Relaxed crystal structures

Ba2IrO3 (Immm), relaxed in r2SCAN:
{"group": "Immm", "cell": {"a": 3.887, "b": 4.021, "c": 13.399}, "sites": [["Ba", "4i", 0, 0, 0.3537], ["Ir", "2a", 0, 0, 0], ["O", "2b", 0, 0.5, 0.5], ["O", "4i", 0, 0, 0.1557]]}

Ba3Cu2O6 (I4/mmm), relaxed in r2SCAN:
{"group": "I4/mmm", "cell": {"a": 3.965, "c": 21.321}, "sites": [["Ba", "2a", 0, 0, 0], ["Ba", "4e", 0, 0, 0.1801], ["Cu", "4e", 0, 0, 0.3982], ["O", "4e", 0, 0, 0.3072], ["O", "8g", 0, 0.5, 0.0887]]}

Ba2AgO3 (Immm), relaxed in r2SCAN:
{"group": "Immm", "cell": {"a": 3.748, "b": 4.305, "c": 13.519}, "sites": [["Ba", "4i", 0, 0, 0.3527], ["Ag", "2a", 0, 0, 0], ["O", "2d", 0.5, 0, 0.5], ["O", "4i", 0, 0, 0.1577]]}
